Relaxed surfaces of HfTe2 (P-3m1)

Miller indices refer to the conventional cell with roughly a = 4.0 Å, c = 7.0 Å. A slab's termination, or an adsorbate's site, needn't be the most stable one. Unless it was free, the lattice is the bulk crystal's, which may come from another functional.

A (0001) slab (2 Hf and 4 Te atoms), relaxed in r2SCAN:
6
Lattice="4.0104 0 0 -2.0052 3.4731 0 0 0 25.4751" pbc="T T F"
Te 2.005 1.158 7.499
Hf 0 0 9.236
Te 0 2.315 10.97
Te 2.005 1.158 14.505
Hf 0 0 16.239
Te 0 2.315 17.976
